Relaxed surfaces of In3SSe3 (P-3m1)

Miller indices refer to the conventional cell with roughly a = 4.0 Å, c = 27.6 Å. A slab's termination, or an adsorbate's site, needn't be the most stable one. Unless it was free, the lattice is the bulk crystal's, which may come from another functional.

A (0001) slab (6 In, 2 S and 6 Se atoms), relaxed in r2SCAN+rVV10:
14
Lattice="4.0049 0 0 -2.0024 3.4683 0 0 0 38.8369" pbc="T T F"
Se 0 2.312 7.165
In 2.002 1.156 8.412
S 2.002 1.156 10.802
In 0 0 12.381
Se 0 2.312 13.697
Se 2.002 1.156 16.752
In 0 0 18.027
In 0 0 20.81
Se 0 2.312 22.084
Se 2.002 1.156 25.14
In 0 0 26.456
S 0 2.312 28.035
In 0 2.312 30.424
Se 2.002 1.156 31.672
